Relaxed structures from a DFT study of one He atom in amorphous SiO2

They can include metastable forms, forms that only their symmetry keeps from distorting, and reference structures, such as a clean host or a free molecule. Many lattices were held, and may come from another functional. Learned potentials proposed many of the starting structures, and made any amorphous part.

A cell of the film with one added He (1 He, 72 O and 36 Si atoms), relaxed in r2SCAN+rVV10:
109
Lattice="11.881 -0.0598 -0.2969 -0.0683 11.3876 -0.4657 -0.3172 -0.477 11.2424" pbc="T T T"
O 4.051 1.26 -0.151
O 8.451 9.526 -0.233
Si 2.65 0.464 -0.073
O 5.248 3.543 -0.121
Si 10.964 4.692 -0.083
Si 7.26 6.024 -0.081
Si 0.96 2.711 0.201
O 2.078 3.871 0.586
O 8.219 7.119 0.593
O 8.574 0.667 0.895
O 9.837 4.152 0.955
Si 8.805 8.553 1.002
O 11.529 10.778 1.014
O 6.757 5.122 1.155
O 0.163 5.51 1.164
Si 5.906 3.76 1.334
O 10.398 8.412 1.277
O 2.231 0.168 1.46
O 0.411 2.06 1.592
Si 1.682 5.122 1.57
O 2.557 6.486 1.58
O 1.14 8.699 1.655
O 6.715 2.416 1.754
Si 11.619 9.332 1.764
Si 0.808 0.601 2.143
Si 7.866 1.344 2.168
O 8.215 9.15 2.375
Si 9.733 3.692 2.522
O 4.856 4.123 2.512
Si 2.164 7.785 2.5
O 9.081 2.226 2.788
O 3.467 8.615 2.954
O 7.239 0.163 3.12
O 1.686 4.613 3.089
O 8.746 4.802 3.155
O 11.132 3.669 3.332
Si 7.243 10.035 3.303
He 4.351 0.724 3.406
O 5.887 9.143 3.412
O 11.651 9.661 3.378
O 0.887 0.689 3.741
O 4.762 6.534 3.698
Si 4.995 4.937 3.914
O 1.385 7.392 3.864
Si 4.703 8.157 3.906
Si 0.639 4.225 4.254
Si 0.376 11.024 4.431
O 6.486 4.878 4.522
Si 8.081 4.837 4.613
O 7.808 10.161 4.806
O 3.999 4.148 4.915
O 1.478 3.134 5.086
O 0.367 5.488 5.239
O 1.739 10.855 5.317
O 8.442 3.494 5.41
O 8.754 6.079 5.399
Si 1.165 6.886 5.373
O 4.504 8.36 5.515
O 11.21 0.193 5.606
Si 2.949 3.267 5.771
O 3.39 1.714 6.055
O 2.606 6.642 6.083
Si 7.881 10.964 6.196
O 8.399 1.086 6.35
O 0.306 7.931 6.262
Si 8.913 2.574 6.62
O 10.541 2.554 6.623
Si 3.749 7.587 6.736
Si 2.384 0.645 6.763
Si 11.421 1.226 6.861
Si 9.277 6.158 6.921
O 6.428 11.027 6.917
O 2.78 4.061 7.154
O 9.836 7.64 7.185
O 8.953 10.257 7.176
O 1.126 1.528 7.315
O 10.524 5.157 7.3
Si 11.414 7.989 7.388
O 4.801 6.799 7.689
O 2.931 8.64 7.652
O 8.026 5.785 7.866
O 11.415 9.497 7.947
O 3.089 -0.088 7.999
O 8.229 3.128 7.991
O 10.869 0.618 8.243
Si 10.207 10.566 8.157
O 5.85 4.462 8.344
Si 3.274 9.986 8.44
Si 7.472 4.431 8.566
Si 11.507 5.375 8.595
Si 2.513 4.113 8.728
O 0.15 6.978 8.753
O 4.847 10.049 8.795
Si 5.994 -0.181 8.91
Si 4.957 5.726 8.907
O 0.938 4.469 8.985
O 5.376 1.31 9.15
O 3.057 2.705 9.337
O 3.458 5.284 9.341
O 9.732 10.621 9.693
O 2.371 10.054 9.786
O 7.234 -0.428 9.883
O 10.497 5.208 9.881
Si 4.27 1.982 10.133
O 7.748 4.546 10.158
O 5.761 6.24 10.243
O 11.262 2.876 10.458
Si 8.309 10.55 10.453
O 1.215 1.014 10.565

A cell of the film with one added He (1 He, 72 O and 36 Si atoms), relaxed in r2SCAN+rVV10:
109
Lattice="11.881 -0.0598 -0.2969 -0.0683 11.3876 -0.4657 -0.3172 -0.477 11.2424" pbc="T T T"
O 4.054 1.257 -0.15
O 8.457 9.515 -0.245
Si 2.655 0.459 -0.069
O 5.246 3.542 -0.127
Si 10.963 4.684 -0.086
Si 7.257 6.019 -0.08
Si 0.961 2.704 0.199
He 5.279 9.775 0.485
O 2.077 3.866 0.583
O 8.215 7.115 0.595
O 8.563 0.652 0.9
O 9.837 4.142 0.952
Si 8.803 8.55 0.999
O 11.534 10.771 1.01
O 6.755 5.117 1.156
O 0.161 5.504 1.161
Si 5.901 3.756 1.33
O 10.395 8.409 1.28
O 2.238 0.167 1.466
O 0.411 2.054 1.59
Si 1.68 5.117 1.568
O 2.555 6.48 1.579
O 6.706 2.411 1.749
O 1.138 8.691 1.654
Si 11.618 9.327 1.762
Si 0.81 0.596 2.142
Si 7.855 1.339 2.168
O 8.207 9.156 2.365
Si 9.732 3.684 2.52
O 4.847 4.121 2.505
Si 2.163 7.779 2.5
O 9.071 2.223 2.786
O 3.467 8.609 2.953
O 7.223 0.163 3.123
O 1.683 4.608 3.086
O 8.757 4.803 3.155
O 11.132 3.653 3.328
Si 7.237 10.033 3.303
O 5.886 9.136 3.421
O 11.65 9.658 3.377
O 0.883 0.687 3.741
O 4.761 6.528 3.7
Si 4.993 4.931 3.909
O 1.385 7.388 3.864
Si 4.7 8.151 3.909
Si 0.637 4.218 4.251
Si 0.373 11.021 4.43
O 6.488 4.866 4.506
Si 8.082 4.836 4.608
O 7.812 10.159 4.803
O 4.001 4.142 4.914
O 1.48 3.131 5.085
O 0.36 5.482 5.233
O 1.737 10.851 5.315
O 8.445 3.497 5.41
O 8.744 6.081 5.398
Si 1.159 6.88 5.372
O 4.495 8.354 5.517
O 11.208 0.189 5.606
Si 2.951 3.262 5.769
O 3.39 1.708 6.051
O 2.599 6.635 6.086
Si 7.883 10.962 6.192
O 8.398 1.086 6.345
O 0.298 7.924 6.262
Si 8.913 2.573 6.619
O 10.54 2.551 6.624
Si 3.741 7.582 6.738
Si 2.383 0.641 6.761
Si 11.421 1.223 6.86
Si 9.27 6.157 6.92
O 6.429 11.025 6.913
O 2.783 4.054 7.152
O 9.83 7.638 7.187
O 8.954 10.258 7.174
O 1.126 1.527 7.311
O 10.518 5.155 7.297
Si 11.409 7.984 7.388
O 4.793 6.795 7.691
O 2.922 8.636 7.653
O 8.021 5.782 7.866
O 11.413 9.492 7.949
O 3.081 -0.092 8.001
O 8.226 3.124 7.991
O 10.872 0.615 8.244
Si 10.206 10.565 8.156
O 5.846 4.458 8.344
Si 3.271 9.981 8.439
Si 7.468 4.427 8.566
Si 11.502 5.37 8.592
Si 2.51 4.107 8.725
O 0.144 6.974 8.754
O 4.845 10.042 8.784
Si 5.993 -0.186 8.905
Si 4.953 5.72 8.908
O 0.934 4.464 8.979
O 5.373 1.304 9.145
O 3.053 2.699 9.335
O 3.454 5.278 9.343
O 9.729 10.626 9.692
O 2.376 10.048 9.791
O 7.228 -0.435 9.882
O 10.493 5.199 9.878
Si 4.269 1.978 10.13
O 7.745 4.543 10.158
O 5.756 6.235 10.245
O 11.264 2.869 10.455
Si 8.305 10.544 10.451
O 1.217 1.006 10.566

A cell of the film with one added He (1 He, 72 O and 36 Si atoms), relaxed in r2SCAN+rVV10:
109
Lattice="11.881 -0.0598 -0.2969 -0.0683 11.3876 -0.4657 -0.3172 -0.477 11.2424" pbc="T T T"
O 4.047 1.249 -0.153
O 8.447 9.511 -0.245
Si 2.647 0.452 -0.073
O 5.24 3.533 -0.13
Si 10.955 4.675 -0.091
Si 7.248 6.013 -0.086
Si 0.954 2.697 0.196
He 5.254 9.827 0.527
O 2.07 3.86 0.579
O 8.208 7.108 0.587
O 8.553 0.649 0.894
O 9.829 4.133 0.947
Si 8.794 8.543 0.995
O 11.524 10.765 1.008
O 6.747 5.112 1.152
O 0.153 5.497 1.156
Si 5.893 3.751 1.327
O 10.386 8.402 1.276
O 2.228 0.157 1.462
O 0.404 2.047 1.587
Si 1.672 5.111 1.564
O 2.547 6.474 1.574
O 1.129 8.685 1.651
O 6.7 2.407 1.75
Si 11.609 9.321 1.759
Si 0.802 0.589 2.14
Si 7.848 1.332 2.165
O 8.196 9.145 2.362
Si 9.725 3.675 2.516
O 4.839 4.116 2.502
Si 2.154 7.773 2.496
O 9.066 2.213 2.783
O 3.459 8.603 2.949
O 7.216 0.155 3.119
O 1.676 4.602 3.082
O 8.747 4.793 3.149
O 11.124 3.647 3.324
Si 7.229 10.025 3.3
O 5.876 9.13 3.42
O 11.64 9.65 3.374
O 0.876 0.678 3.738
O 4.75 6.522 3.699
Si 4.984 4.925 3.906
O 1.376 7.382 3.86
Si 4.69 8.145 3.906
Si 0.629 4.212 4.247
Si 0.365 11.013 4.427
O 6.48 4.863 4.503
Si 8.074 4.828 4.604
O 7.805 10.151 4.799
O 3.993 4.134 4.91
O 1.471 3.125 5.081
O 0.35 5.476 5.228
O 1.728 10.842 5.312
O 8.435 3.489 5.406
O 8.739 6.073 5.392
Si 1.148 6.873 5.368
O 4.483 8.348 5.514
O 11.2 0.182 5.602
Si 2.942 3.254 5.765
O 3.381 1.699 6.045
O 2.587 6.627 6.083
Si 7.875 10.955 6.189
O 8.39 1.077 6.34
O 0.287 7.917 6.257
O 10.531 2.543 6.622
Si 8.903 2.565 6.615
Si 3.729 7.574 6.734
Si 2.375 0.633 6.757
Si 11.413 1.216 6.857
Si 9.262 6.148 6.915
O 6.421 11.017 6.908
O 2.776 4.045 7.149
O 9.82 7.629 7.184
O 8.946 10.251 7.171
O 1.118 1.52 7.306
O 10.51 5.146 7.292
Si 11.399 7.976 7.385
O 4.783 6.787 7.686
O 2.911 8.627 7.65
O 8.011 5.772 7.859
O 11.403 9.483 7.947
O 3.074 -0.099 7.996
O 8.215 3.115 7.986
O 10.866 0.607 8.24
Si 10.198 10.558 8.154
O 5.836 4.45 8.34
Si 3.261 9.974 8.435
Si 7.458 4.419 8.561
Si 11.494 5.36 8.587
Si 2.502 4.099 8.722
O 0.136 6.964 8.748
O 4.836 10.034 8.779
Si 5.984 -0.195 8.901
Si 4.943 5.713 8.904
O 0.925 4.454 8.974
O 5.365 1.296 9.142
O 3.045 2.691 9.332
O 3.445 5.269 9.339
O 9.72 10.619 9.69
O 2.367 10.041 9.787
O 7.22 -0.445 9.877
O 10.485 5.19 9.873
Si 4.261 1.97 10.127
O 7.735 4.535 10.152
O 5.747 6.228 10.239
Si 8.296 10.538 10.447
O 11.256 2.861 10.452
O 1.209 0.998 10.563

A cell of the film with one added He (1 He, 72 O and 36 Si atoms), relaxed in r2SCAN+rVV10:
109
Lattice="11.881 -0.0598 -0.2969 -0.0683 11.3876 -0.4657 -0.3172 -0.477 11.2424" pbc="T T T"
O 4.053 1.26 -0.15
O 8.446 9.527 -0.229
Si 2.653 0.463 -0.069
O 5.246 3.544 -0.121
Si 10.962 4.689 -0.083
Si 7.258 6.023 -0.081
Si 0.96 2.709 0.202
O 2.077 3.87 0.586
O 8.22 7.117 0.59
O 8.576 0.671 0.889
O 9.835 4.149 0.955
Si 8.805 8.551 1.003
O 11.534 10.777 1.012
O 6.754 5.123 1.157
O 0.161 5.508 1.164
Si 5.905 3.76 1.334
O 10.399 8.413 1.273
O 2.238 0.171 1.466
O 0.413 2.059 1.594
Si 1.68 5.12 1.57
O 2.556 6.484 1.581
O 1.141 8.697 1.655
O 6.713 2.415 1.751
Si 11.62 9.332 1.762
Si 0.811 0.6 2.145
Si 7.864 1.342 2.164
O 8.217 9.144 2.378
Si 9.73 3.689 2.523
O 4.856 4.12 2.515
Si 2.164 7.783 2.501
O 9.077 2.223 2.79
O 3.467 8.613 2.955
O 7.236 0.155 3.107
O 1.683 4.611 3.089
O 8.745 4.801 3.155
O 11.129 3.666 3.332
Si 7.243 10.032 3.3
O 5.887 9.139 3.413
O 11.649 9.661 3.377
O 0.886 0.688 3.743
O 4.762 6.531 3.699
Si 4.994 4.935 3.916
O 1.384 7.391 3.864
Si 4.703 8.155 3.907
Si 0.635 4.224 4.254
Si 0.373 11.023 4.432
O 6.485 4.875 4.524
Si 8.08 4.837 4.614
O 7.806 10.167 4.803
O 3.994 4.149 4.916
He 5.969 1.96 4.978
O 1.474 3.133 5.087
O 0.364 5.487 5.238
O 1.736 10.852 5.318
O 8.446 3.496 5.412
O 8.751 6.08 5.399
Si 1.162 6.885 5.373
O 4.502 8.358 5.516
O 11.208 0.192 5.607
Si 2.945 3.266 5.771
O 3.384 1.712 6.052
O 2.603 6.641 6.084
Si 7.882 10.965 6.194
O 0.303 7.929 6.262
O 8.407 1.086 6.351
Si 8.917 2.575 6.622
O 10.544 2.556 6.627
Si 3.746 7.586 6.736
Si 2.382 0.643 6.764
Si 11.42 1.225 6.863
Si 9.275 6.158 6.922
O 2.777 4.058 7.155
O 9.834 7.639 7.187
O 8.952 10.254 7.174
O 1.125 1.526 7.317
O 10.522 5.157 7.301
O 6.497 -0.355 7.379
Si 11.413 7.987 7.388
O 4.798 6.798 7.689
O 2.929 8.64 7.653
O 8.024 5.784 7.867
O 11.415 9.496 7.945
O 3.088 -0.088 8
O 8.228 3.127 7.992
O 10.866 0.616 8.244
Si 10.205 10.563 8.155
O 5.849 4.461 8.344
Si 3.274 9.986 8.441
Si 7.471 4.43 8.567
Si 11.505 5.373 8.596
Si 2.511 4.112 8.728
O 0.148 6.977 8.754
O 4.847 10.049 8.792
Si 5.994 -0.18 8.908
Si 4.956 5.724 8.907
O 0.936 4.468 8.986
O 5.376 1.311 9.15
O 3.056 2.704 9.337
O 3.457 5.283 9.342
O 9.731 10.615 9.692
O 2.374 10.053 9.789
O 7.234 -0.431 9.88
O 10.495 5.204 9.881
Si 4.27 1.983 10.133
O 7.745 4.544 10.159
O 5.759 6.239 10.243
O 11.262 2.873 10.459
Si 8.308 10.549 10.451
O 1.216 1.011 10.568

A cell of the film with one added He (1 He, 72 O and 36 Si atoms), relaxed in r2SCAN+rVV10:
109
Lattice="11.881 -0.0598 -0.2969 -0.0683 11.3876 -0.4657 -0.3172 -0.477 11.2424" pbc="T T T"
O 8.469 9.509 -0.261
Si 2.666 0.455 -0.086
O 5.259 3.537 -0.143
Si 10.976 4.68 -0.103
Si 7.269 6.014 -0.096
Si 0.972 2.699 0.183
He 5.319 10.039 0.535
O 2.089 3.86 0.568
O 8.227 7.11 0.579
O 8.574 0.644 0.887
O 9.849 4.138 0.935
Si 8.814 8.545 0.983
O 11.546 10.765 0.995
O 6.769 5.111 1.14
O 0.174 5.5 1.144
Si 5.913 3.751 1.314
O 10.406 8.403 1.264
O 2.249 0.162 1.449
O 0.422 2.049 1.574
Si 1.693 5.111 1.552
O 2.568 6.474 1.563
O 1.15 8.685 1.64
O 6.718 2.405 1.734
Si 11.63 9.321 1.747
Si 0.821 0.591 2.127
Si 7.868 1.334 2.154
O 8.219 9.153 2.349
Si 9.744 3.68 2.504
O 4.86 4.116 2.489
Si 2.177 7.773 2.484
O 9.084 2.218 2.769
O 3.481 8.604 2.935
O 7.236 0.16 3.113
O 1.695 4.603 3.07
O 8.766 4.798 3.138
O 11.144 3.65 3.312
Si 7.251 10.029 3.289
O 5.899 9.132 3.406
O 11.662 9.652 3.362
O 0.894 0.68 3.725
O 4.774 6.523 3.685
O 1.4 7.383 3.849
Si 5.005 4.926 3.893
Si 4.713 8.147 3.893
Si 0.648 4.213 4.235
Si 0.385 11.015 4.415
O 6.5 4.861 4.493
Si 8.094 4.83 4.592
O 7.826 10.152 4.789
O 4.012 4.136 4.896
O 1.491 3.126 5.068
O 0.373 5.478 5.218
O 1.75 10.844 5.299
O 8.458 3.49 5.393
O 8.757 6.075 5.381
Si 1.172 6.875 5.357
O 4.506 8.349 5.501
O 11.221 0.183 5.59
Si 2.962 3.256 5.752
O 3.402 1.702 6.032
O 2.611 6.629 6.072
O 0.311 7.92 6.245
Si 7.896 10.957 6.178
O 8.412 1.08 6.331
O 10.554 2.546 6.608
Si 8.926 2.568 6.603
Si 2.396 0.635 6.744
Si 3.753 7.576 6.722
Si 11.434 1.218 6.845
Si 9.283 6.153 6.903
O 6.442 11.02 6.897
O 2.795 4.048 7.135
O 9.843 7.633 7.17
O 8.967 10.253 7.161
O 1.139 1.521 7.294
O 10.531 5.15 7.28
Si 11.422 7.98 7.372
O 2.936 8.63 7.639
O 4.807 6.789 7.675
O 8.033 5.778 7.849
O 11.425 9.487 7.935
O 3.096 -0.098 7.983
O 8.24 3.121 7.974
Si 10.219 10.56 8.143
O 10.886 0.61 8.228
O 5.859 4.452 8.328
Si 3.284 9.976 8.424
Si 7.482 4.423 8.55
Si 11.515 5.364 8.575
Si 2.522 4.102 8.708
O 0.157 6.968 8.736
O 4.858 10.037 8.771
Si 6.006 -0.191 8.89
Si 4.965 5.715 8.892
O 0.946 4.459 8.962
O 5.386 1.3 9.129
O 3.065 2.694 9.318
O 3.466 5.272 9.325
O 9.742 10.622 9.679
O 2.388 10.043 9.775
O 7.242 -0.439 9.867
O 10.506 5.194 9.861
Si 4.281 1.974 10.113
O 7.758 4.538 10.141
O 5.768 6.229 10.229
O 11.275 2.865 10.439
Si 8.318 10.539 10.436
O 1.228 1.001 10.55
O 3.748 0.776 11.075

A cell of the film with one added He (1 He, 72 O and 36 Si atoms), relaxed in r2SCAN+rVV10:
109
Lattice="11.881 -0.0598 -0.2969 -0.0683 11.3876 -0.4657 -0.3172 -0.477 11.2424" pbc="T T T"
O 8.421 9.529 -0.228
O 4.051 1.265 -0.131
O 5.243 3.548 -0.107
Si 10.956 4.685 -0.067
Si 7.254 6.026 -0.07
Si 2.653 0.466 -0.047
Si 0.96 2.713 0.218
O 2.074 3.878 0.6
O 8.215 7.121 0.601
O 8.566 0.66 0.922
O 9.83 4.139 0.97
Si 8.788 8.562 1.009
O 11.532 10.79 1.025
O 6.747 5.131 1.17
O 0.151 5.507 1.182
Si 5.9 3.766 1.348
O 10.383 8.433 1.28
O 2.236 0.178 1.489
O 0.414 2.07 1.614
Si 1.672 5.125 1.587
O 2.543 6.49 1.598
O 1.126 8.701 1.668
O 6.711 2.423 1.767
Si 11.609 9.343 1.773
Si 0.809 0.61 2.164
Si 7.853 1.345 2.189
O 8.195 9.157 2.381
Si 9.727 3.685 2.541
O 4.848 4.127 2.526
Si 2.147 7.788 2.518
O 9.07 2.223 2.813
O 3.45 8.616 2.977
O 7.215 0.168 3.139
O 1.678 4.614 3.105
O 8.745 4.802 3.17
O 11.126 3.66 3.349
Si 7.225 10.036 3.317
O 5.87 9.143 3.428
O 11.639 9.669 3.389
O 4.749 6.535 3.718
O 0.876 0.697 3.763
Si 4.988 4.939 3.929
O 1.362 7.396 3.879
Si 4.688 8.158 3.925
Si 0.631 4.224 4.271
Si 0.365 11.028 4.449
O 6.482 4.883 4.53
Si 8.076 4.843 4.627
O 7.794 10.156 4.819
O 3.997 4.147 4.933
O 1.475 3.138 5.105
O 0.353 5.488 5.253
O 1.73 10.855 5.333
O 8.435 3.506 5.435
O 8.75 6.087 5.41
Si 1.145 6.888 5.388
O 4.49 8.362 5.534
O 11.201 0.191 5.628
Si 2.945 3.268 5.79
O 3.383 1.713 6.073
O 2.587 6.648 6.097
Si 7.873 10.966 6.205
O 8.389 1.086 6.345
O 0.283 7.928 6.28
Si 8.903 2.571 6.635
O 10.53 2.552 6.643
Si 2.376 0.644 6.781
Si 3.734 7.586 6.753
Si 11.413 1.226 6.882
Si 9.268 6.154 6.936
O 2.778 4.062 7.173
O 9.818 7.637 7.215
O 8.949 10.267 7.185
O 1.118 1.53 7.331
O 10.518 5.157 7.314
O 6.491 -0.353 7.397
Si 11.397 7.988 7.41
O 4.785 6.787 7.697
O 2.925 8.639 7.678
O 8.016 5.763 7.871
O 3.074 -0.09 8.019
O 8.214 3.109 8.011
O 11.403 9.496 7.966
He 7.124 8.352 8.154
Si 10.197 10.569 8.174
O 10.865 0.62 8.267
O 5.838 4.453 8.362
Si 3.269 9.987 8.462
Si 7.46 4.417 8.582
Si 11.497 5.375 8.612
Si 2.505 4.115 8.746
O 0.137 6.98 8.775
O 4.843 10.056 8.809
Si 5.986 -0.169 8.923
Si 4.948 5.721 8.92
O 0.929 4.472 9.001
O 5.36 1.319 9.155
O 3.043 2.706 9.357
O 3.451 5.283 9.364
O 9.717 10.619 9.709
O 2.374 10.054 9.814
O 7.224 -0.399 9.902
O 10.486 5.201 9.897
Si 4.262 1.988 10.149
O 7.739 4.542 10.172
O 5.758 6.243 10.25
O 11.26 2.873 10.473
Si 8.293 10.556 10.468
O 1.214 1.012 10.589
